Relaxed crystal structures

Nb5Ge3 (I4/mcm), relaxed in r2SCAN:
{"group": "I4/mcm", "cell": {"a": 6.685, "c": 12.029}, "sites": [["Nb", "4c", 0, 0, 0], ["Nb", "16l", 0.1633, 0.6633, 0.1521], ["Ge", "4a", 0, 0, 0.25], ["Ge", "8h", 0.3656, 0.8656, 0]]}
